Relaxed structures from a DFT study of antisite disorder in Pd2Al3 (P-3m1); long-range order parameter 0.00, where 1 is ordered and 0 random

They can include metastable forms, forms that only their symmetry keeps from distorting, and reference structures, such as a clean host or a free molecule. Many lattices were held, and may come from another functional. Learned potentials proposed many of the starting structures, and made any amorphous part.

A periodic cell (120 Al and 80 Pd atoms), relaxed in PBEsol with the lattice free:
200
Lattice="-6.3766 11.2026 5.3247 12.0794 6.9885 0.1923 -2.2509 3.5065 -15.6466" pbc="T T T"
Pd 7.667 9.593 -15.166
Pd 1.433 6.082 -14.801
Al 5.665 8.201 -14.378
Al 1.552 8.3 -13.457
Al 6.133 10.862 -13.464
Al 9.205 10.859 -13.478
Pd 3.793 11.854 -13.306
Al -0.288 10.234 -12.62
Al -2.188 6.12 -12.459
Al -4.354 9.161 -12.47
Al 3.8 9.454 -12.545
Al 1.442 5.68 -12.292
Al 1.549 12.847 -12.284
Al 5.715 13.246 -12.251
Al 7.462 8.974 -12.24
Al 5.129 7.374 -11.56
Pd -2.14 8.557 -11.429
Pd -0.497 14.769 -11.4
Al -0.51 4.195 -11.152
Al -2.948 11.276 -11.182
Al 7.68 11.547 -11.117
Al 0.431 7.895 -11.005
Pd 1.724 10.227 -11.037
Al 1.857 15.33 -10.888
Al 5.564 15.536 -10.892
Al 3.784 11.893 -10.801
Pd -0.65 11.979 -10.847
Al -4.643 13.863 -10.798
Al 2.875 18.882 -10.846
Al -3.902 7.046 -10.109
Pd -1.555 6.154 -10.012
Al 3.915 9.285 -9.933
Pd -6.773 13.055 -9.921
Pd 1.305 5.911 -9.772
Pd 8.073 9.398 -9.84
Al -4.455 9.74 -9.784
Pd 1.625 12.91 -9.813
Pd 5.818 13.181 -9.826
Pd 3.67 16.697 -9.782
Al -1.995 13.741 -9.658
Al -0.779 9.874 -9.563
Al -0.428 16.413 -9.562
Al 3.729 6.746 -9.26
Al -2.111 3.885 -9.035
Al 6.386 7.657 -8.98
Al 3.601 13.948 -8.98
Pd 1.842 8.39 -8.8
Al 5.682 10.763 -8.707
Al -4.429 12.239 -8.739
Al -6.527 15.3 -8.698
Pd -2.658 8.441 -8.464
Al 1.943 10.767 -8.452
Pd -4.002 14.807 -8.5
Al 0.819 3.894 -8.442
Pd 7.838 11.881 -8.402
Pd 1.54 15.305 -8.332
Al -2.671 17.094 -8.307
Al 1.552 17.765 -8.331
Al -0.353 12.257 -8.161
Al 5.687 15.328 -8.191
Pd 3.178 19.547 -8.229
Al -0.33 7.383 -8.125
Al 5.306 18.049 -8.106
Pd -2.015 5.834 -7.165
Al 4.524 8.584 -7.244
Al -0.533 1.936 -7.124
Al 5.407 5.723 -7.149
Al 1.926 6.333 -7.09
Pd 7.211 9.209 -7.142
Al -4.35 9.763 -7.064
Pd -0.177 9.793 -7.112
Pd -6.417 13.308 -7.142
Pd 5.401 12.721 -7.004
Pd 2.024 12.754 -6.967
Al -2.391 13.858 -6.908
Al -0.324 16.055 -6.889
Pd 3.518 16.833 -6.94
Al 7.735 13.711 -6.692
Al 9.044 10.739 -6.285
Pd -4.062 12.081 -6.328
Al 3.725 14.436 -6.295
Al 3.65 11.033 -6.197
Pd 2.321 8.773 -6.137
Pd 0.567 4.103 -6.008
Al -2.254 8.213 -5.926
Al -1.881 11.137 -5.905
Pd -2.585 16.367 -5.916
Al 3.158 4.263 -5.756
Al 3.596 19.213 -5.804
Al 9.175 7.575 -5.72
Al -0.021 13.322 -5.689
Pd 5.979 15.244 -5.708
Pd 1.183 17.994 -5.688
Pd -0.029 7.087 -5.57
Al 6.17 10.703 -5.359
Pd -4.595 14.557 -5.387
Pd 1.556 15.218 -5.416
Al 6.483 7.824 -5.243
Pd 5.665 17.835 -5.178
Al 1.295 10.618 -4.898
Pd 5.067 5.933 -4.675
Al -1.913 5.63 -4.621
Al -1.139 2.886 -4.54
Pd 2.27 6.19 -4.521
Pd -3.795 9.915 -4.532
Pd 8.284 9.489 -4.385
Al 2.422 13.083 -4.352
Pd -2.178 13.333 -4.418
Al 3.604 16.533 -4.415
Pd -4.077 7.089 -4.309
Al 3.829 8.138 -4.324
Pd -0.909 9.47 -4.282
Al 5.479 13.241 -4.316
Pd -6.991 13.267 -4.272
Al -0.719 15.519 -4.191
Al -4.573 12.366 -3.886
Al 1.884 2.815 -3.551
Al 4.102 11.054 -3.436
Al -0.498 11.816 -3.37
Pd 0.1 4.8 -3.321
Al 6.178 15.857 -3.273
Pd 7.717 6.877 -3.216
Pd 1.631 8.657 -3.162
Pd 5.759 9.201 -3.158
Al 7.659 11.662 -3.22
Al 3.731 4.741 -3.11
Pd 1.312 16.69 -3.127
Pd -3.006 15.713 -2.987
Al 2.957 18.984 -3.035
Al 9.951 7.79 -2.937
Al -0.534 7.33 -2.821
Al -2.866 8.82 -2.541
Pd 1.825 11.676 -2.318
Pd -0.198 2.062 -2.194
Pd -2.67 11.458 -2.106
Pd -2.865 6.19 -2.005
Al 2.001 6.363 -2
Al 5.457 6.721 -2.05
Pd -5.353 10.884 -2.023
Al 3.73 13.497 -1.983
Al -1.819 13.824 -1.927
Al 1.04 14.345 -1.946
Pd 6.23 13.572 -1.768
Al -1.665 4.021 -1.743
Al 3.543 9.061 -1.637
Pd 8.316 9.553 -1.625
Pd -0.342 9.849 -1.626
Al 3.21 16.203 -1.626
Pd 1.931 3.875 -1.272
Pd 4.467 11.322 -0.85
Pd -0.198 5.835 -0.705
Al -0.295 12.143 -0.684
Al -4.305 12.88 -0.672
Al 5.693 15.824 -0.682
Al 7.786 7.153 -0.648
Al 4.192 4.65 -0.534
Al 7.163 11.642 -0.538
Pd 5.794 8.838 -0.42
Al 1.033 8.17 -0.33
Pd 1.069 16.33 -0.275
Pd -2.096 8.197 -0.205
Al 10.181 8.576 -0.069
Al -3.715 10.136 -0.062
Al 2.12 11.001 0.177
Al 5.464 18.385 0.322
Al 0.646 2.462 0.351
Al -2.285 5.695 0.512
Al 7.633 14.293 0.532
Pd 2.301 6.045 0.582
Pd 5.767 6.161 0.599
Al 4.946 13.316 0.586
Al -0.814 14.447 0.629
Al 7.979 9.658 0.843
Pd 3.645 16.733 0.843
Al 3.852 7.978 0.922
Al -0.536 9.932 0.869
Al 2.078 14.332 0.858
Al 0.383 4.77 1.612
Al 5.535 10.675 1.553
Pd -4.763 11.537 1.725
Pd 0.306 12.361 1.737
Pd -0.322 7.163 1.939
Pd 1.782 9.187 1.915
Al 5.737 16.15 1.99
Pd 7.849 11.955 2.076
Pd 3.443 11.805 2.164
Al -2.415 8.447 2.281
Al -2.297 11.527 2.26
Pd 3.996 14.469 2.601
Pd 0.241 15.575 2.564
Pd -1.954 13.806 3.102
Al 5.985 13.165 3.225
Al -4.392 9.553 3.31
Pd -0.502 9.984 3.342
Al 2.694 16.361 3.432
Al 1.745 13.674 3.486
Pd -4.05 12.175 4.321
Al 5.742 18.041 4.527
Al -0.621 12.346 4.572
Pd 0.047 14.661 5.164

A periodic cell (120 Al and 80 Pd atoms), relaxed in PBEsol with the lattice free:
200
Lattice="-6.3617 11.2464 5.2736 12.0844 7.0209 0.2191 -2.2883 3.523 -15.5536" pbc="T T T"
Pd 7.671 9.607 -15.029
Pd 1.404 6.21 -14.696
Al 5.624 8.304 -14.336
Al 1.624 8.441 -13.402
Al 9.392 10.73 -13.345
Al 6.275 10.966 -13.333
Pd 3.915 11.951 -13.167
Al -2.034 6.154 -12.49
Al 3.904 9.536 -12.476
Al -0.275 10.295 -12.542
Al -4.385 9.245 -12.362
Al 1.388 5.726 -12.179
Al 1.53 13.053 -12.132
Al 5.928 13.284 -12.09
Al 7.492 9.062 -12.04
Pd -2.078 8.591 -11.518
Al 5.162 7.443 -11.432
Pd -0.479 14.848 -11.314
Al -2.935 11.312 -11.102
Al -0.621 4.254 -10.951
Al 0.417 7.932 -11
Pd 1.809 10.284 -11.05
Al 7.977 11.643 -11.01
Al 1.782 15.86 -11.033
Al -3.004 15.938 -10.926
Pd -0.64 12.06 -10.795
Al -4.704 13.849 -10.778
Al 5.502 15.576 -10.85
Al 3.833 11.977 -10.67
Al 2.702 18.943 -10.722
Al -4.016 7.276 -10.225
Pd -1.778 6.195 -9.966
Al 3.934 9.345 -9.845
Pd -6.812 13.184 -9.758
Pd 1.178 5.94 -9.682
Pd 8.303 9.477 -9.671
Al -4.641 9.962 -9.712
Pd 1.636 12.877 -9.705
Pd 3.689 16.843 -9.728
Al -0.748 9.915 -9.596
Pd 5.765 13.315 -9.632
Al -1.991 13.788 -9.612
Al -0.6 16.513 -9.502
Al 3.68 6.797 -9.222
Al 3.495 14.238 -9.122
Al 6.467 7.767 -8.876
Pd 1.782 8.448 -8.811
Al 5.826 10.803 -8.693
Al -4.451 12.455 -8.58
Al -6.425 15.437 -8.615
Al -1.881 4.056 -8.525
Pd -2.726 8.602 -8.513
Pd -3.898 15.031 -8.517
Al 0.92 3.835 -8.361
Al 1.912 10.788 -8.36
Pd 7.943 12.024 -8.438
Pd 1.361 15.359 -8.438
Al 1.436 17.794 -8.255
Pd 3.305 4.591 -8.199
Al -0.422 7.389 -8.167
Al -2.719 17.485 -8.178
Al -0.4 12.269 -8.112
Al 5.547 15.508 -8.133
Pd 3.148 19.46 -8.136
Al 5.346 18.179 -7.845
Al 4.571 8.643 -7.19
Al 1.898 6.444 -7.09
Pd -0.279 9.812 -7.13
Al 5.316 5.742 -7.039
Pd -2.223 6.168 -6.964
Pd 7.293 9.332 -7.049
Al -4.403 9.859 -7.016
Pd -6.534 13.438 -7.03
Al 7.632 14.056 -6.97
Pd 5.527 12.68 -6.87
Pd 1.92 12.815 -6.905
Al -2.484 13.88 -6.871
Pd 3.494 16.82 -6.907
Al -0.351 16.161 -6.822
Pd -0.354 4.29 -6.251
Al 3.726 14.387 -6.339
Al 3.65 11.164 -6.189
Pd -4.175 12.13 -6.195
Pd 2.337 8.903 -6.149
Al 8.759 11.163 -5.99
Al -2.295 8.399 -5.889
Al -1.938 11.242 -5.876
Pd -2.608 16.461 -5.9
Al 2.136 4.02 -5.698
Al -0.106 13.466 -5.673
Pd 5.914 15.32 -5.661
Al 3.61 19.208 -5.699
Pd -0.039 7.256 -5.6
Al 9.188 7.496 -5.608
Pd 1.212 18.095 -5.645
Pd -4.636 14.675 -5.439
Pd 1.54 15.297 -5.433
Al 6.508 7.799 -5.253
Al 6.073 10.627 -5.236
Al 1.163 10.827 -5.111
Pd 5.624 17.888 -4.918
Pd 2.254 6.332 -4.582
Al -1.227 2.8 -4.492
Al -1.757 5.736 -4.464
Pd 5.063 5.973 -4.536
Pd -4.071 7.004 -4.468
Pd -3.81 9.924 -4.475
Al 3.882 8.199 -4.351
Pd -2.251 13.441 -4.36
Al 3.584 16.47 -4.373
Pd 8.276 9.452 -4.349
Al 2.398 13.201 -4.34
Al 5.418 13.226 -4.303
Pd -0.896 9.598 -4.245
Pd -7.046 13.367 -4.2
Al -0.774 15.6 -4.131
Al -4.608 12.411 -3.758
Pd 0.354 4.598 -3.455
Al 3.871 10.963 -3.422
Al -0.544 11.959 -3.357
Al 3.46 4.646 -3.291
Pd 1.748 8.95 -3.26
Al 2.037 2.432 -3.209
Pd 7.728 6.834 -3.216
Al 7.776 11.667 -3.217
Al 6.254 15.796 -3.228
Pd 5.763 9.239 -3.097
Pd 1.274 16.75 -3.116
Al 3.027 18.964 -2.954
Al -0.306 7.415 -2.883
Al 9.934 7.703 -2.857
Al -2.765 8.721 -2.598
Pd 1.726 11.896 -2.3
Pd -0.214 1.964 -2.21
Pd -2.805 6.181 -2.054
Al 5.472 6.777 -2.053
Pd -2.647 11.364 -2.083
Al 2.122 6.494 -2.046
Pd -5.353 10.807 -1.975
Al 3.752 13.546 -2.011
Al 0.949 14.393 -1.96
Al -1.487 4.05 -1.801
Pd 6.252 13.509 -1.824
Al -2.167 13.878 -1.815
Al -6.792 13.047 -1.742
Al 3.598 8.982 -1.571
Pd 8.487 9.596 -1.606
Pd -0.249 9.929 -1.604
Al 3.171 16.198 -1.606
Pd 1.886 3.934 -1.114
Pd -0.094 5.896 -0.801
Pd 4.325 11.342 -0.832
Al 4.198 4.72 -0.66
Al -0.519 12.223 -0.666
Al 5.679 15.753 -0.675
Al 7.822 7.215 -0.636
Al 6.977 11.472 -0.636
Pd 5.919 8.987 -0.373
Al -4.149 12.517 -0.413
Al 0.978 8.186 -0.316
Pd 1.036 16.324 -0.282
Pd -1.974 8.137 -0.223
Al 10.241 8.529 -0.006
Al -3.781 9.861 -0.041
Al 1.938 10.97 0.062
Al 0.605 2.359 0.336
Al 7.733 14.131 0.316
Al 5.482 18.339 0.433
Al -2.148 5.617 0.504
Pd 2.51 6.295 0.52
Pd 5.721 6.26 0.557
Al 5.005 13.302 0.614
Al -0.866 14.573 0.559
Al 2.053 14.294 0.831
Al 8.125 9.761 0.885
Al -0.529 9.978 0.869
Pd 3.66 16.64 0.863
Al 4.011 8.201 1.061
Al 0.727 4.766 1.431
Al 5.587 10.766 1.648
Pd 0.256 12.408 1.7
Pd -0.295 7.082 1.931
Pd 1.805 9.187 1.902
Pd -4.76 11.186 1.887
Pd 3.317 11.8 1.976
Al 5.771 16.07 2
Pd 7.906 11.997 2.055
Al -2.323 8.529 2.245
Al -2.272 11.575 2.248
Pd 0.237 15.632 2.516
Pd 3.987 14.371 2.681
Pd -1.922 13.913 3.038
Al 6.351 13.604 3.156
Pd -0.472 10.049 3.341
Al 1.644 13.698 3.443
Al 2.637 16.322 3.426
Al -4.442 8.996 3.486
Al -6.221 10.985 4.219
Pd -3.974 12.246 4.329
Pd 0.024 14.764 5.098

A periodic cell (120 Al and 80 Pd atoms), relaxed in PBEsol with the lattice free:
200
Lattice="4.3783 -7.1307 10.3455 10.6329 -3.8005 -10.3838 10.4983 10.6484 5.3197" pbc="T T T"
Al 12.733 -2.029 -8.349
Al 11.881 -4.363 -7.387
Pd 10.614 -1.897 -7.082
Pd 13.206 -0.028 -6.794
Pd 16.776 2.244 -6.837
Pd 13.064 -2.916 -5.796
Pd 8.225 -2.446 -5.718
Al 15.585 0.53 -5.567
Pd 10.56 -3.662 -5.014
Al 11.522 -1.292 -4.722
Al 12.818 1.376 -4.711
Pd 14.829 2.955 -4.695
Al 12.669 -5.146 -4.595
Al 17.401 2.302 -4.36
Al 7.315 -0.678 -4.3
Pd 14.178 -0.931 -4.164
Al 14.855 -3.393 -4.148
Al 18.688 5.457 -4.131
Al 4.402 -1.198 -3.504
Pd 16.785 -2.083 -3.351
Al 9.024 -2.736 -3.349
Al 10.424 0.864 -3.261
Al 14.866 -5.956 -3.25
Al 21.048 4.39 -3.202
Pd 10.745 -5.514 -3.016
Pd 12.422 -2.955 -3.016
Al 19.089 0.719 -3.022
Pd 16.647 4.339 -2.963
Al 13.316 3.888 -2.897
Al 14.72 1.03 -2.847
Pd 5.852 0.559 -2.665
Pd 6.418 -2.347 -2.353
Pd 8.529 -0.233 -2.023
Pd 19.798 6.058 -1.964
Pd 8.224 -4.632 -1.892
Pd 20.894 2.284 -1.898
Al 17.246 6.645 -1.949
Al 14.625 -1.915 -1.76
Al 16.789 2.021 -1.786
Al 18.72 -1.56 -1.737
Al 11.07 -1.108 -1.667
Al 8.774 2.29 -1.716
Pd 14.603 5.914 -1.688
Al 12.939 -5.031 -1.629
Al 12.324 1.546 -1.623
Pd 10.997 3.771 -1.512
Al 18.728 3.762 -1.494
Al 10.632 -3.732 -1.127
Pd 12.766 -8.02 -0.875
Pd 15.073 -6.142 -0.824
Al 4.377 -1.998 -0.844
Al 8.48 -2.26 -0.724
Pd 16.841 -2.805 -0.623
Pd 18.807 1.1 -0.529
Pd 10.847 -6.038 -0.291
Pd 12.683 -2.57 -0.313
Pd 4.219 0.359 -0.286
Pd 6.672 1.918 -0.341
Al 16.191 4.558 -0.339
Al 16.813 -0.348 -0.235
Al 14.538 1.369 -0.159
Al 13.379 4.22 -0.209
Al 20.838 4.563 -0.178
Al 6.521 -3.887 -0.007
Pd 6.56 -1.107 0.375
Pd 15.225 -8.781 0.45
Pd 18.376 5.66 0.472
Al 8.724 0.434 0.571
Al 16.379 7.384 0.601
Al 16.908 -5.003 0.699
Al 12.359 -0.139 0.704
Al 21.084 2.032 0.652
Al 10.433 5.261 0.656
Pd 8.967 -4.279 0.768
Pd 14.731 -1.105 0.787
Al 11.486 2.587 0.769
Pd 9.018 3.062 0.818
Al 10.725 -8.105 0.943
Al 13.157 -6.036 0.866
Pd 10.325 -1.654 0.894
Pd 19.106 -1.45 0.855
Al 16.89 2.279 0.855
Pd 14.713 -3.922 1.053
Pd 4.239 2.723 1.309
Pd 12.584 -9.689 1.493
Pd 19.243 3.302 1.564
Al 21.05 -2.798 1.789
Al 4.836 -2.369 1.832
Al 6.041 0.955 1.785
Pd 15.335 -6.604 1.948
Al 16.854 -2.331 1.862
Al 8.089 -2.346 2.039
Al 18.986 0.824 2.011
Al 11.24 7.628 2.003
Al 19.199 -5.774 2.138
Al 10.839 -5.105 2.148
Al 12.931 -2.56 2.279
Pd 10.615 0.887 2.313
Al 23.194 1.247 2.261
Al 17.055 4.531 2.277
Al 12.751 4.895 2.273
Al 8.206 5.083 2.334
Pd 3.795 -0.147 2.437
Al 15.134 0.531 2.53
Pd 6.557 3.157 2.986
Al 8.69 -6.843 3.128
Al 15.093 6.241 3.056
Pd 13.048 -4.947 3.207
Al 15.974 -4.621 3.175
Al 22.98 -1.464 3.244
Pd 10.525 5.668 3.246
Pd 10.518 -8.653 3.256
Al 12.916 -7.51 3.271
Al 10.661 -1.477 3.32
Pd 6.436 -0.977 3.266
Pd 17.174 2.042 3.26
Al 9.003 2.539 3.334
Al 21.017 2.814 3.302
Pd 12.752 9.242 3.254
Al 19.136 -1.411 3.373
Al 12.605 2.084 3.352
Pd 8.791 -4.262 3.598
Pd 15.106 -1.865 3.697
Al 4.435 1.973 3.766
Al 6.479 -5.116 4.316
Al 4.347 -1.94 4.409
Al 12.582 6.866 4.355
Pd 10.644 -6.169 4.481
Pd 8.481 7.355 4.51
Al 21.063 -2.646 4.643
Al 15.048 2.197 4.56
Pd 16.224 4.439 4.567
Al 10.58 8.77 4.565
Pd 14.953 -6.352 4.678
Al 17.291 -2.896 4.688
Al 8.227 -2.042 4.705
Al 16.769 -0.134 4.729
Al 21.655 0.341 4.693
Al 24.361 0.265 4.718
Al 6.964 1.146 4.681
Al 19.175 1.182 4.706
Al 13.518 4.301 4.803
Pd 8.413 4.553 4.82
Al 11.232 -3.772 4.882
Al 13.063 -1.013 4.946
Al 10.471 0.78 4.861
Al 14.252 -3.897 5.143
Al 18.74 4.078 5.179
Al 10.899 3.527 5.457
Al 4.076 -4.584 5.666
Pd 14.611 6.404 5.711
Pd 10.692 -1.51 5.814
Al 10.164 6.036 5.811
Al 8.787 -5.293 6.026
Pd 6.25 -1.089 6.017
Pd 17.247 2.132 6.009
Al 19.245 -1.357 6.12
Pd 8.811 2.23 6.141
Pd 12.634 -5.438 6.219
Al 12.921 1.514 6.158
Pd 12.699 8.697 6.205
Al 15.53 -1.892 6.452
Pd 6.171 -5.864 6.82
Al 6.506 -3.462 6.808
Pd 12.336 5.284 6.792
Pd 14.736 3.334 6.869
Pd 13.169 -2.656 6.998
Al 8.277 0.005 7.031
Al 15.44 0.763 7.041
Al 8.881 -2.58 7.161
Pd 17.232 4.903 7.233
Al 18.964 1.017 7.425
Pd 10.821 -3.862 7.619
Al 10.661 1.456 7.678
Al 12.704 3.249 8.246
Al 4.442 -4.605 8.346
Pd 8.146 -4.661 8.418
Al 16.755 2.706 8.421
Al 14.165 -0.982 8.48
Pd 10.174 -0.908 8.531
Pd 14.79 6.187 8.5
Al 12.586 7.309 8.618
Pd 7.107 -1.634 8.704
Al 12.109 -2.578 9.5
Al 6.178 -6.497 9.612
Al 12.063 0.273 9.656
Al 10.328 3.428 9.667
Al 9.43 -3.037 9.803
Al 16.932 -0.248 9.838
Pd 14.9 3.655 9.83
Al 14.62 1.187 9.866
Pd 18.686 1.498 9.854
Pd 12.451 5.008 10.02
Al 6.625 -3.705 10.172
Al 8.583 -0.075 10.298
Al 12.678 2.728 10.991
Al 16.815 2.533 11.102
Pd 10.696 -1.307 11.192
Pd 13.057 0.425 11.979
Pd 14.55 3.071 12.751
